Relaxed structures from a DFT study of interstitial H near the interface of SiO2 on Si(110)

They can include metastable forms and reference structures, such as a clean host or a free molecule. Learned potentials proposed many of the starting structures, and made any amorphous part.

A periodic cell (H7O73Si152, charge -1), relaxed in r2SCAN:
232
Lattice="10.8886 0 0 0 11.5491 0 -0.1241 0.8352 31.0585" pbc="T T T"
Si 1.523 0.32 0.632
Si 7.926 2.168 0.634
Si 1.55 4.068 0.567
H 10.612 5.993 0.604
Si 7.931 6.077 0.606
Si 2.866 6.038 0.705
Si 1.5 7.933 0.663
Si 2.78 9.892 0.703
Si 6.645 0.202 0.834
Si 2.938 2.197 0.78
Si 8.07 9.905 0.818
Si 6.659 4.13 0.866
Si 6.67 8.022 0.869
Si 9.835 6.017 1.945
Si 9.5 2.182 2.45
Si 0.004 0.28 2.496
Si 0.081 4.038 2.465
Si 0.043 7.989 2.53
Si 9.537 9.889 2.635
Si 4.084 6.037 2.711
Si 4.007 9.884 2.714
Si 5.359 0.25 2.772
Si 4.067 2.21 2.811
Si 5.42 4.12 2.821
Si 5.393 7.993 2.806
Si 8.276 6.037 4.349
Si 1.289 0.271 4.511
Si 8.169 2.205 4.462
Si 1.286 4.11 4.513
Si 1.288 7.952 4.54
Si 6.826 0.263 4.587
Si 2.638 2.192 4.634
Si 6.87 4.17 4.627
Si 2.651 6.033 4.562
Si 6.855 7.908 4.622
Si 2.628 9.886 4.59
Si 8.164 9.871 4.567
Si 9.497 2.191 6.42
Si 10.827 4.135 6.445
Si 9.444 6.042 6.402
Si 5.417 0.263 6.483
Si 10.845 0.265 6.458
Si 4.054 2.191 6.508
Si 5.428 4.108 6.486
Si 4.056 6.033 6.464
Si 10.834 7.94 6.477
Si 5.42 7.965 6.484
Si 4.046 9.888 6.481
Si 9.504 9.882 6.491
Si 1.331 0.265 8.383
Si 6.769 0.263 8.405
Si 2.686 2.192 8.413
Si 8.127 2.192 8.352
Si 1.323 4.118 8.363
Si 6.769 4.12 8.411
Si 2.696 6.038 8.386
Si 8.134 6.045 8.364
Si 1.332 7.959 8.388
Si 6.76 7.959 8.42
Si 2.691 9.889 8.408
Si 8.124 9.884 8.401
Si 4.045 2.192 10.333
Si 9.493 2.19 10.275
Si -0.039 4.122 10.288
Si 5.41 4.116 10.331
Si 4.05 6.042 10.315
Si 9.487 6.046 10.29
Si -0.027 7.962 10.319
Si 4.046 9.888 10.342
Si 9.498 9.884 10.312
Si -0.037 11.812 10.305
Si 5.406 11.814 10.325
Si 5.41 7.968 10.351
Si 2.67 2.192 12.241
Si 8.131 2.189 12.2
Si 1.32 4.126 12.214
Si 6.776 4.12 12.246
Si 2.688 6.047 12.232
Si 8.137 6.048 12.217
Si 8.147 9.889 12.238
Si 1.319 11.81 12.239
Si 6.777 11.805 12.236
Si 1.325 7.971 12.26
Si 6.774 7.977 12.279
Si 2.688 9.894 12.273
Si 4.058 2.178 14.136
Si 9.509 2.189 14.101
Si -0.037 4.12 14.137
Si 4.072 6.064 14.138
Si 9.489 6.056 14.135
Si 5.401 4.109 14.161
Si -0.03 7.972 14.198
Si 5.407 7.99 14.214
Si 4.027 9.9 14.225
Si 9.488 9.887 14.174
Si -0.033 11.812 14.169
Si 5.409 11.818 14.152
Si 8.198 2.198 16.031
Si 1.446 4.103 15.97
Si 2.704 6.062 16.034
Si 8.063 6.05 16.001
Si 2.759 2.162 16.079
Si 6.771 4.093 16.07
Si 8.069 9.904 16.059
Si 1.311 11.846 16.112
Si 6.772 11.852 16.065
Si 1.291 7.966 16.164
Si 6.694 7.987 16.197
Si 2.66 9.898 16.18
Si 9.489 5.938 17.82
Si 9.619 2.328 17.932
Si 0.162 4.191 17.87
Si 4.107 2.181 18.025
Si 5.441 4.112 18.026
Si 4.015 5.987 17.972
Si 10.672 7.961 18.013
Si 9.405 9.959 17.961
Si -0.063 11.82 18.045
Si 5.449 11.799 18.009
Si 5.271 7.941 18.159
Si 3.98 9.977 18.164
O 8.565 2.759 19.133
O 8.576 5.517 19.14
H 3.206 2.185 19.218
O 0.984 4.335 19.313
O 3.072 5.957 19.323
O 6.421 11.713 19.34
O 6.353 4.139 19.414
O 8.518 10.078 19.355
O 0.845 11.612 19.408
O 6.071 7.671 19.596
O 3.118 10.286 19.552
Si 7.941 4.139 19.716
Si 1.886 5.338 20.219
Si 0.264 7.928 20.299
Si 7.424 10.844 20.259
Si 1.755 10.665 20.36
O 1.012 6.568 20.8
O 1.045 9.273 20.766
H 9.827 7.956 20.943
Si 6.089 8.188 21.122
O 6.644 9.708 21.108
O 8.298 4.114 21.268
O 8.098 11.88 21.301
O 2.499 4.529 21.464
O 1.952 11.47 21.736
O 4.609 8.229 21.795
O 6.966 7.204 22.085
O 3.103 2.112 22.349
O 4.961 3.991 22.35
Si 3.366 3.699 22.517
Si 8.743 4.607 22.72
Si 7.712 0.838 22.788
O 6.617 2.019 22.769
O 9.19 6.172 22.773
Si 2.093 0.994 22.934
O 9.988 3.738 23.239
Si 8.099 7.275 23.261
O 0.721 1.704 23.419
Si 6.097 3.42 23.372
Si 4.432 8.346 23.404
O 8.407 8.87 23.427
O 9.043 1.296 23.552
O 7.383 4.38 23.594
O 7.028 11.175 23.577
O 3.189 9.286 23.78
Si 10.225 2.306 23.966
O 4.111 6.867 24.001
O 5.811 8.938 24.034
O 2.951 4.053 24.051
Si 7.227 9.716 24.195
O 2.709 11.797 24.235
O 0.79 10.127 24.632
O 5.36 3.271 24.815
O 7.828 6.843 24.815
H 0.346 9.288 24.767
Si 2.393 10.297 24.768
Si 3.915 3.795 25.341
Si 3.592 6.688 25.533
O 10.136 2.547 25.57
O 1.981 6.896 25.619
O 7.608 9.912 25.751
O 10.275 7.172 25.926
O 9.079 4.891 26.12
O 4.023 5.23 26.091
Si 8.797 6.483 26.07
O 3.288 2.671 26.294
O 2.887 10.073 26.294
H 6.691 12.233 26.307
O 4.319 7.854 26.365
Si 9.478 3.449 26.747
Si 0.801 7.036 26.718
Si 6.793 10.861 26.804
O 5.334 10.236 26.993
Si 4.059 9.281 27.084
O 8.145 2.801 27.407
O 8.073 7.049 27.39
O 1.356 1.363 27.565
O 1.06 8.348 27.607
Si 2.661 2.295 27.725
O 0.854 5.803 27.732
O 10.499 3.599 27.993
O 7.518 10.832 28.243
O 9.873 12.037 28.38
O 2.212 3.669 28.462
O 9.754 9.433 28.493
O 3.731 1.471 28.621
Si 0.813 4.47 28.627
O 3.814 8.905 28.639
O 7.321 4.951 28.654
Si 7.334 6.551 28.736
Si 0.558 12.154 28.748
O 5.925 2.806 28.821
Si 7.437 3.357 28.761
O 5.819 7.127 28.794
Si 0.442 9.217 28.811
O 1.174 10.66 28.846
Si 8.969 10.788 28.907
Si 4.719 7.981 29.632
Si 4.817 2.025 29.689
O 8.183 7.011 30.031
O 8.289 2.944 30.087
O 0.706 1.339 30.183
O 0.584 4.807 30.183
O 0.618 8.557 30.259
O 3.737 6.974 30.43
O 5.564 0.865 30.529
O 8.871 10.847 30.51
O 5.506 8.965 30.638
H 3.615 10.788 30.636
O 4.033 2.995 30.712
H 5.569 4.995 30.795

A periodic cell (H7O73Si152, net moment 1 μB), relaxed in r2SCAN:
232
Lattice="10.8886 0 0 0 11.5491 0 -0.1241 0.8352 31.0585" pbc="T T T"
Si 8.128 6.09 0.39
Si 1.53 0.313 0.611
Si 7.954 2.152 0.602
Si 1.496 4.093 0.557
H 9.618 5.947 0.554
Si 2.831 6.043 0.703
Si 1.409 7.892 0.696
Si 2.731 9.847 0.725
Si 6.638 0.213 0.832
Si 2.923 2.214 0.775
Si 6.814 4.179 0.845
Si 6.78 7.981 0.82
Si 8.077 9.928 0.787
Si 9.513 2.179 2.437
Si 0.038 0.287 2.495
Si 0.034 4.096 2.488
Si -0.011 7.964 2.596
Si 9.537 9.913 2.624
Si 4.096 6.035 2.688
Si 5.44 7.968 2.734
Si 4.038 9.865 2.691
Si 5.37 0.251 2.77
Si 4.103 2.23 2.78
Si 5.475 4.146 2.756
Si 9.576 6.026 2.764
Si 1.333 0.278 4.501
Si 8.198 2.187 4.459
Si 1.318 4.116 4.503
Si 6.826 0.269 4.593
Si 2.681 2.206 4.618
Si 6.841 4.107 4.628
Si 2.68 6.041 4.556
Si 8.17 6.039 4.631
Si 1.328 7.969 4.55
Si 6.829 7.976 4.614
Si 2.679 9.892 4.585
Si 8.19 9.9 4.568
Si 9.519 2.189 6.424
Si -0.006 0.272 6.451
Si 5.44 0.274 6.499
Si 4.069 2.194 6.515
Si -0.019 4.119 6.45
Si 5.435 4.114 6.511
Si 4.069 6.041 6.469
Si 9.526 6.047 6.536
Si -0.011 7.97 6.491
Si 5.429 7.973 6.505
Si 4.068 9.901 6.493
Si 9.525 9.897 6.496
Si 1.35 0.271 8.388
Si 6.79 0.272 8.417
Si 2.708 2.195 8.425
Si 8.151 2.196 8.358
Si 1.349 4.12 8.377
Si 6.789 4.119 8.427
Si 2.714 6.045 8.395
Si 8.141 6.049 8.431
Si 1.358 7.972 8.409
Si 6.782 7.974 8.432
Si 2.714 9.899 8.422
Si 8.148 9.896 8.409
Si 4.063 2.196 10.345
Si 9.511 2.196 10.282
Si -0.021 4.126 10.298
Si 5.423 4.121 10.343
Si 4.068 6.049 10.322
Si 9.511 6.053 10.333
Si -0.009 7.973 10.335
Si 9.515 9.892 10.323
Si -0.019 11.819 10.31
Si 5.425 11.821 10.335
Si 5.426 7.976 10.358
Si 4.065 9.897 10.354
Si 2.683 2.196 12.248
Si 8.142 2.195 12.201
Si 1.336 4.131 12.223
Si 2.702 6.053 12.237
Si 8.146 6.054 12.245
Si 8.159 9.895 12.246
Si 1.332 11.815 12.245
Si 6.792 11.811 12.244
Si 6.788 4.125 12.255
Si 1.34 7.977 12.273
Si 6.787 7.984 12.285
Si 2.701 9.9 12.281
Si 4.068 2.182 14.142
Si 9.52 2.193 14.097
Si -0.028 4.124 14.14
Si 4.082 6.068 14.143
Si 5.409 4.112 14.167
Si 9.5 6.06 14.157
Si -0.022 7.977 14.206
Si 5.415 7.995 14.214
Si 4.037 9.905 14.231
Si 9.498 9.891 14.182
Si -0.026 11.816 14.17
Si 5.419 11.822 14.155
Si 8.209 2.201 16.024
Si 1.45 4.105 15.972
Si 2.705 6.065 16.033
Si 8.069 6.051 16.018
Si 2.763 2.165 16.08
Si 6.78 4.093 16.073
Si 8.076 9.908 16.064
Si 1.315 11.85 16.113
Si 6.783 11.858 16.062
Si 1.295 7.969 16.172
Si 6.703 7.991 16.192
Si 2.661 9.903 16.177
Si 9.492 5.934 17.84
Si 9.629 2.324 17.924
Si 0.169 4.19 17.877
Si 4.107 2.186 18.024
Si 5.44 4.115 18.025
Si 4.015 5.991 17.968
Si 10.672 7.962 18.02
Si 9.408 9.962 17.971
Si -0.054 11.818 18.049
Si 5.452 11.809 18.001
Si 5.263 7.95 18.134
Si 3.984 9.986 18.153
O 8.547 2.745 19.1
H 3.205 2.184 19.215
O 8.588 5.502 19.161
O 0.998 4.333 19.313
O 3.074 5.966 19.317
O 6.426 11.728 19.326
O 6.35 4.141 19.41
O 8.521 10.093 19.363
O 0.857 11.61 19.408
O 3.13 10.288 19.544
O 6.063 7.688 19.567
Si 7.938 4.118 19.712
Si 1.894 5.342 20.22
Si 0.274 7.931 20.303
Si 7.416 10.859 20.257
Si 1.77 10.663 20.359
O 1.014 6.567 20.8
O 1.064 9.269 20.766
H 9.835 7.971 20.944
Si 6.079 8.198 21.094
O 6.621 9.722 21.091
O 8.293 4.042 21.262
O 8.076 11.896 21.305
O 2.511 4.539 21.466
O 1.972 11.462 21.736
O 4.607 8.217 21.786
O 6.98 7.203 22.015
O 3.096 2.117 22.341
O 4.96 3.989 22.368
Si 3.364 3.7 22.522
Si 8.745 4.578 22.697
O 9.199 6.143 22.686
Si 7.694 0.83 22.803
O 6.581 1.994 22.821
Si 2.095 0.993 22.929
O 9.994 3.728 23.24
Si 8.122 7.261 23.173
O 0.71 1.685 23.403
Si 6.09 3.417 23.396
Si 4.439 8.337 23.397
O 8.43 8.853 23.385
O 9.027 1.293 23.561
O 7.393 4.359 23.585
O 7.033 11.143 23.575
O 3.225 9.309 23.788
Si 10.222 2.292 23.958
O 4.075 6.868 23.997
O 5.838 8.889 24.016
O 2.935 4.042 24.056
Si 7.247 9.678 24.174
O 2.708 11.814 24.243
H 0.384 9.249 24.597
O 0.798 10.115 24.599
O 7.839 6.799 24.709
O 5.353 3.31 24.846
Si 2.396 10.308 24.759
Si 3.893 3.811 25.353
Si 3.545 6.705 25.525
O 10.15 2.531 25.567
O 1.933 6.931 25.607
O 7.62 9.873 25.736
Si 8.754 6.453 25.997
O 10.223 7.172 25.955
O 9.067 4.869 26.098
O 3.963 5.25 26.101
H 6.715 12.214 26.245
O 3.274 2.688 26.321
O 2.852 10.093 26.304
O 4.271 7.872 26.357
Si 9.464 3.429 26.726
Si 0.762 7.031 26.718
Si 6.794 10.847 26.757
O 5.325 10.244 26.942
Si 4.041 9.304 27.07
O 7.887 7.012 27.226
O 8.128 2.773 27.379
O 1.363 1.311 27.573
Si 2.638 2.284 27.737
O 0.843 5.765 27.694
O 1.029 8.304 27.667
O 10.459 3.584 28
O 7.493 10.842 28.216
O 9.871 12.016 28.347
O 2.16 3.635 28.502
O 9.707 9.411 28.49
Si 0.773 4.46 28.619
O 7.319 4.925 28.631
Si 7.19 6.521 28.584
O 3.829 8.951 28.641
O 3.707 1.479 28.654
Si 7.435 3.332 28.735
O 5.648 6.998 28.687
Si 0.547 12.117 28.75
O 5.925 2.786 28.837
Si 0.381 9.175 28.848
O 1.129 10.612 28.921
Si 8.944 10.787 28.874
Si 4.687 7.945 29.589
Si 4.79 2.052 29.706
O 8.024 7.146 29.804
O 8.302 2.922 30.058
O 0.687 1.324 30.181
O 0.537 4.85 30.174
O 0.493 8.502 30.313
O 3.658 7.005 30.413
O 8.87 10.882 30.482
O 5.492 0.887 30.58
O 5.6 8.816 30.599
H 3.546 10.628 30.639
O 4.017 3.071 30.703
H 5.697 5.103 30.795

A periodic cell (H7O73Si152, charge -1), relaxed in r2SCAN:
232
Lattice="10.8886 0 0 0 11.5491 0 -0.1241 0.8352 31.0585" pbc="T T T"
H 9.557 5.218 0.096
Si 8.283 5.97 0.459
Si 1.531 0.316 0.641
Si 7.939 2.162 0.64
Si 1.498 4.096 0.585
Si 2.836 6.043 0.712
Si 1.41 7.893 0.713
Si 2.734 9.849 0.742
Si 6.662 0.198 0.828
Si 2.915 2.217 0.807
Si 6.821 7.874 0.789
Si 8.058 9.874 0.79
Si 6.787 4.19 0.855
Si 9.521 2.207 2.445
Si 0.016 0.292 2.502
Si 0.004 4.152 2.482
Si 9.45 6.047 2.587
Si 10.854 7.935 2.598
Si 9.536 9.902 2.617
Si 4.105 6.049 2.697
Si 5.475 7.965 2.715
Si 4.055 9.853 2.696
Si 5.375 0.246 2.759
Si 4.112 2.228 2.798
Si 5.467 4.149 2.764
Si 1.331 0.279 4.496
Si 8.196 2.205 4.457
Si 1.309 4.127 4.479
Si 1.321 7.973 4.537
Si 6.834 0.276 4.583
Si 2.67 2.213 4.617
Si 6.854 4.139 4.623
Si 2.675 6.049 4.553
Si 8.206 6.063 4.583
Si 6.834 7.975 4.613
Si 2.677 9.891 4.579
Si 8.19 9.902 4.562
Si -0.008 0.279 6.447
Si 9.521 2.201 6.418
Si -0.017 4.133 6.438
Si 5.44 0.282 6.486
Si 4.07 2.205 6.506
Si 5.441 4.126 6.499
Si 4.069 6.05 6.462
Si 9.519 6.057 6.51
Si -0.011 7.975 6.484
Si 5.43 7.981 6.497
Si 4.069 9.909 6.486
Si 9.526 9.903 6.49
Si 1.351 0.282 8.382
Si 6.79 0.281 8.407
Si 2.711 2.206 8.418
Si 8.152 2.206 8.351
Si 1.349 4.13 8.366
Si 6.79 4.13 8.419
Si 2.716 6.054 8.389
Si 8.147 6.059 8.414
Si 1.359 7.981 8.401
Si 6.783 7.981 8.425
Si 2.716 9.909 8.415
Si 8.148 9.904 8.402
Si -0.017 0.281 10.304
Si 5.427 0.282 10.328
Si 4.064 2.206 10.339
Si 9.511 2.207 10.277
Si -0.02 4.137 10.289
Si 5.426 4.131 10.337
Si 4.069 6.059 10.316
Si 9.51 6.063 10.321
Si -0.007 7.982 10.328
Si 4.067 9.907 10.348
Si 9.516 9.902 10.317
Si 5.429 7.985 10.353
Si 2.685 2.207 12.244
Si 8.145 2.206 12.198
Si 1.336 4.142 12.216
Si 2.705 6.063 12.232
Si 8.15 6.065 12.237
Si 8.162 9.906 12.241
Si 1.334 11.825 12.24
Si 6.794 11.821 12.238
Si 6.791 4.136 12.251
Si 1.342 7.987 12.267
Si 6.789 7.994 12.282
Si 2.704 9.911 12.277
Si 4.07 2.193 14.138
Si 9.522 2.204 14.096
Si -0.025 4.135 14.135
Si 4.084 6.08 14.139
Si 5.412 4.123 14.163
Si 9.502 6.072 14.151
Si -0.018 7.988 14.202
Si 5.418 8.006 14.213
Si 4.039 9.916 14.229
Si 9.501 9.902 14.178
Si -0.022 11.827 14.168
Si 5.421 11.833 14.151
Si 8.211 2.212 16.023
Si 1.454 4.116 15.967
Si 2.711 6.076 16.03
Si 8.07 6.064 16.013
Si 2.768 2.176 16.079
Si 6.782 4.106 16.071
Si 8.079 9.919 16.061
Si 1.319 11.861 16.111
Si 6.784 11.868 16.06
Si 1.3 7.981 16.168
Si 6.703 8.003 16.195
Si 2.668 9.915 16.181
Si 9.495 5.948 17.832
Si 9.63 2.337 17.922
Si 0.17 4.203 17.868
Si 4.114 2.198 18.023
Si 5.448 4.128 18.025
Si 4.02 6.003 17.967
Si 10.677 7.974 18.016
Si 9.412 9.973 17.966
Si -0.052 11.831 18.045
Si 5.457 11.819 18.001
Si 5.269 7.961 18.145
Si 3.986 10 18.162
O 8.559 2.761 19.107
H 3.214 2.197 19.216
O 8.594 5.519 19.157
O 0.995 4.346 19.306
O 3.075 5.976 19.315
O 6.433 11.738 19.328
O 6.359 4.155 19.411
O 8.527 10.1 19.36
O 0.855 11.623 19.407
O 6.067 7.691 19.579
O 3.133 10.313 19.553
Si 7.948 4.137 19.714
Si 1.894 5.351 20.214
Si 0.275 7.942 20.3
Si 7.423 10.866 20.257
Si 1.766 10.679 20.363
O 1.016 6.577 20.797
O 1.067 9.28 20.76
H 9.838 7.982 20.945
Si 6.085 8.206 21.105
O 6.628 9.73 21.09
O 8.305 4.072 21.263
O 8.087 11.902 21.303
O 2.508 4.541 21.455
O 1.95 11.479 21.742
O 4.613 8.23 21.793
O 6.985 7.215 22.035
O 3.089 2.123 22.345
O 4.959 3.992 22.349
Si 3.363 3.707 22.515
Si 8.746 4.599 22.706
O 9.202 6.163 22.706
Si 7.7 0.841 22.799
O 6.598 2.015 22.802
Si 2.087 1.004 22.942
O 9.987 3.739 23.249
Si 8.124 7.278 23.201
O 0.711 1.704 23.43
Si 6.091 3.431 23.382
Si 4.441 8.348 23.405
O 8.427 8.874 23.393
O 9.033 1.297 23.56
O 7.385 4.384 23.579
O 7.025 11.161 23.567
O 3.223 9.318 23.788
Si 10.214 2.307 23.979
O 2.938 4.063 24.043
O 4.082 6.876 23.998
O 5.838 8.908 24.022
Si 7.245 9.701 24.181
O 2.709 11.815 24.243
O 0.803 10.127 24.614
O 7.849 6.824 24.739
O 5.351 3.314 24.826
H 0.362 9.287 24.758
Si 2.402 10.312 24.774
Si 3.892 3.815 25.342
Si 3.557 6.71 25.531
O 10.118 2.546 25.582
O 1.947 6.944 25.615
O 7.626 9.906 25.736
Si 8.766 6.486 26.034
O 10.241 7.2 25.959
O 9.085 4.901 26.116
O 3.97 5.25 26.095
O 3.27 2.675 26.282
O 2.873 10.091 26.309
H 6.7 12.231 26.26
O 4.295 7.875 26.351
Si 0.776 7.044 26.731
Si 9.463 3.459 26.756
Si 6.801 10.865 26.776
O 5.34 10.241 26.959
Si 4.057 9.298 27.085
O 7.919 7.054 27.267
O 8.12 2.837 27.42
O 1.393 1.309 27.585
Si 2.668 2.287 27.723
O 0.849 5.772 27.692
O 1.047 8.316 27.676
O 10.489 3.585 28.002
O 7.517 10.865 28.22
O 9.892 12.033 28.37
O 2.198 3.652 28.456
O 9.731 9.434 28.474
O 3.771 1.512 28.617
Si 0.808 4.463 28.618
O 3.83 8.933 28.643
O 7.441 5.006 28.731
Si 7.252 6.604 28.666
O 5.677 7.006 28.706
Si 7.459 3.405 28.796
Si 0.57 12.127 28.769
O 5.925 2.916 28.875
Si 0.395 9.186 28.862
O 1.15 10.62 28.93
Si 8.963 10.799 28.892
Si 4.694 7.934 29.607
Si 4.813 2.101 29.709
O 8.015 7.319 29.874
O 8.309 2.918 30.097
O 0.722 1.338 30.192
O 0.603 4.832 30.169
O 0.496 8.512 30.322
O 3.649 6.989 30.407
O 5.537 0.928 30.549
O 8.879 10.871 30.495
O 5.565 8.828 30.624
H 3.545 10.657 30.65
O 3.982 3.062 30.709
H 5.661 5.057 30.811

A periodic cell (H7O73Si152, charge +1), relaxed in HSE06:
232
Lattice="10.8886 0 0 0 11.5491 0 -0.1241 0.8352 31.0585" pbc="T T T"
Si 1.52 4.094 0.541
Si 1.501 0.31 0.635
Si 7.957 2.162 0.669
Si 2.878 6.032 0.73
Si 1.47 7.888 0.732
Si 2.735 9.87 0.74
Si 2.903 2.203 0.783
Si 6.698 4.145 0.83
Si 7.948 6.133 0.767
Si 6.607 0.249 0.874
Si 6.668 8.087 0.881
Si 8.056 9.976 0.854
Si 0.044 4.114 2.449
Si 0.024 0.306 2.517
Si 9.515 2.208 2.474
Si 9.559 6.05 2.509
Si 0.006 7.984 2.583
Si 4.088 6.037 2.73
Si 3.993 9.897 2.726
Si 9.545 9.926 2.651
Si 5.336 0.266 2.799
Si 4.059 2.229 2.798
Si 5.435 4.134 2.79
Si 5.375 8.003 2.802
Si 1.306 0.296 4.524
Si 8.194 2.2 4.479
Si 1.294 4.137 4.493
Si 8.186 6.052 4.489
Si 6.821 0.281 4.598
Si 2.647 2.223 4.632
Si 6.849 4.123 4.617
Si 2.662 6.05 4.579
Si 1.309 7.973 4.559
Si 6.835 7.984 4.614
Si 2.64 9.908 4.609
Si 8.185 9.912 4.581
Si 9.508 2.201 6.439
Si 10.853 4.133 6.439
Si 9.507 6.059 6.448
Si -0.024 0.284 6.468
Si 5.428 0.285 6.496
Si 4.064 2.212 6.506
Si 5.436 4.13 6.5
Si 4.065 6.05 6.476
Si 5.428 7.977 6.503
Si 10.86 7.977 6.49
Si 4.063 9.906 6.49
Si 9.515 9.907 6.507
Si 1.352 0.279 8.386
Si 6.778 0.28 8.414
Si 2.704 2.207 8.414
Si 8.138 2.204 8.363
Si 1.342 4.13 8.362
Si 6.782 4.129 8.417
Si 2.708 6.051 8.396
Si 8.133 6.057 8.369
Si 1.352 7.976 8.401
Si 6.776 7.98 8.428
Si 2.71 9.902 8.417
Si 8.136 9.904 8.41
Si 5.417 0.277 10.33
Si 4.059 2.203 10.332
Si 9.508 2.2 10.278
Si -0.027 4.131 10.28
Si 5.418 4.128 10.331
Si 4.063 6.053 10.319
Si 9.506 6.058 10.281
Si -0.015 7.977 10.321
Si 4.061 9.9 10.347
Si 9.513 9.898 10.315
Si -0.021 11.824 10.303
Si 5.421 7.979 10.352
Si 2.678 2.2 12.232
Si 8.141 2.196 12.195
Si 1.332 4.134 12.204
Si 6.79 4.128 12.236
Si 2.697 6.055 12.229
Si 8.146 6.057 12.203
Si 8.158 9.898 12.235
Si 1.332 11.816 12.234
Si 6.791 11.812 12.234
Si 1.338 7.979 12.257
Si 6.789 7.985 12.273
Si 2.698 9.901 12.271
Si 4.071 2.182 14.117
Si 9.522 2.191 14.089
Si -0.029 4.123 14.12
Si 5.409 4.113 14.142
Si 4.084 6.069 14.128
Si 9.502 6.061 14.117
Si 5.418 11.821 14.143
Si -0.021 7.976 14.187
Si 5.416 7.995 14.2
Si 4.039 9.903 14.218
Si 9.499 9.89 14.167
Si -0.024 11.815 14.157
Si 1.462 4.103 15.943
Si 8.208 2.196 16.014
Si 6.789 4.091 16.037
Si 2.713 6.064 16.02
Si 8.069 6.052 15.976
Si 8.073 9.904 16.044
Si 2.771 2.162 16.055
Si 1.299 7.965 16.149
Si 1.326 11.847 16.092
Si 6.781 11.852 16.051
Si 6.702 7.987 16.18
Si 2.666 9.897 16.164
Si 0.174 4.19 17.84
Si 9.499 5.932 17.793
Si 9.638 2.326 17.907
Si 9.413 9.963 17.944
Si 4.122 2.179 17.994
Si 5.46 4.102 17.987
Si 4.032 5.972 17.952
Si 10.671 7.96 17.99
Si -0.05 11.819 18.022
Si 5.451 11.792 17.994
Si 5.27 7.937 18.137
Si 3.978 9.974 18.152
O 8.596 2.751 19.114
O 8.594 5.5 19.11
H 3.218 2.196 19.181
O 0.995 4.335 19.277
O 3.108 5.909 19.308
O 8.536 10.098 19.339
O 6.42 11.698 19.323
O 6.374 4.12 19.366
O 0.85 11.608 19.387
O 3.111 10.279 19.537
O 6.08 7.671 19.566
Si 7.957 4.126 19.684
Si 1.904 5.318 20.192
Si 7.427 10.841 20.24
Si 0.281 7.91 20.27
Si 1.747 10.656 20.34
O 1.052 6.564 20.762
O 1.034 9.266 20.751
H 9.849 7.915 20.927
Si 6.111 8.176 21.091
O 6.662 9.693 21.086
O 8.287 4.104 21.242
O 8.079 11.872 21.301
O 2.481 4.497 21.446
O 1.908 11.442 21.738
O 4.638 8.2 21.778
O 6.993 7.196 22.054
O 4.932 3.943 22.345
O 3.062 2.085 22.362
Si 3.336 3.67 22.505
Si 8.713 4.575 22.699
Si 7.689 0.807 22.79
O 6.598 1.985 22.796
O 9.185 6.131 22.779
Si 2.057 0.964 22.934
O 9.94 3.693 23.242
Si 8.107 7.252 23.237
O 0.683 1.661 23.434
Si 6.068 3.391 23.368
Si 4.461 8.32 23.379
O 8.434 8.842 23.422
O 9.018 1.243 23.574
O 7.349 4.362 23.568
O 7.016 11.136 23.575
O 3.246 9.294 23.75
H 0.389 9.615 23.945
Si 10.188 2.269 23.965
O 2.927 4.039 24.04
O 4.107 6.86 23.998
O 5.843 8.878 24.027
Si 7.242 9.679 24.178
O 2.65 11.751 24.238
O 5.333 3.254 24.817
O 7.825 6.827 24.801
O 0.832 9.847 24.761
Si 2.402 10.235 24.755
Si 3.886 3.782 25.324
Si 3.601 6.679 25.525
O 10.101 2.52 25.577
O 2.003 6.933 25.642
O 7.619 9.878 25.739
O 10.266 7.118 25.937
Si 8.795 6.45 26.032
O 9.021 4.859 26.135
O 4.005 5.214 26.081
O 3.238 2.675 26.293
O 2.893 10.027 26.29
H 6.746 12.218 26.332
O 4.362 7.816 26.378
Si 9.46 3.429 26.745
Si 0.799 7.033 26.701
Si 6.81 10.829 26.781
O 5.342 10.232 26.97
Si 4.086 9.256 27.056
O 8.069 7.02 27.38
O 8.137 2.802 27.457
O 1.401 1.264 27.622
Si 2.658 2.273 27.73
O 0.881 5.771 27.688
O 0.983 8.298 27.682
O 10.484 3.593 27.989
O 7.52 10.746 28.235
O 9.9 11.911 28.343
O 2.173 3.617 28.497
O 3.784 1.518 28.618
Si 0.804 4.465 28.604
O 3.864 8.881 28.624
Si 7.351 6.522 28.705
O 9.671 9.297 28.729
Si 7.494 3.339 28.835
Si 0.565 12.073 28.778
O 5.95 2.912 28.915
O 7.498 4.959 28.858
O 5.872 7.082 28.895
Si 0.407 9.125 28.912
Si 8.941 10.753 28.94
O 1.126 10.564 28.972
Si 4.736 7.989 29.649
Si 4.815 2.094 29.713
H 8.887 7.893 29.743
O 8.319 7.133 30.016
O 8.336 2.866 30.14
O 0.658 1.283 30.203
O 0.568 4.869 30.156
O 0.548 8.427 30.357
O 3.754 7.01 30.468
O 8.816 10.927 30.529
O 5.541 0.931 30.567
O 5.552 8.977 30.625
O 3.999 3.054 30.721
H 3.556 10.697 30.658
H 5.601 5.068 30.775
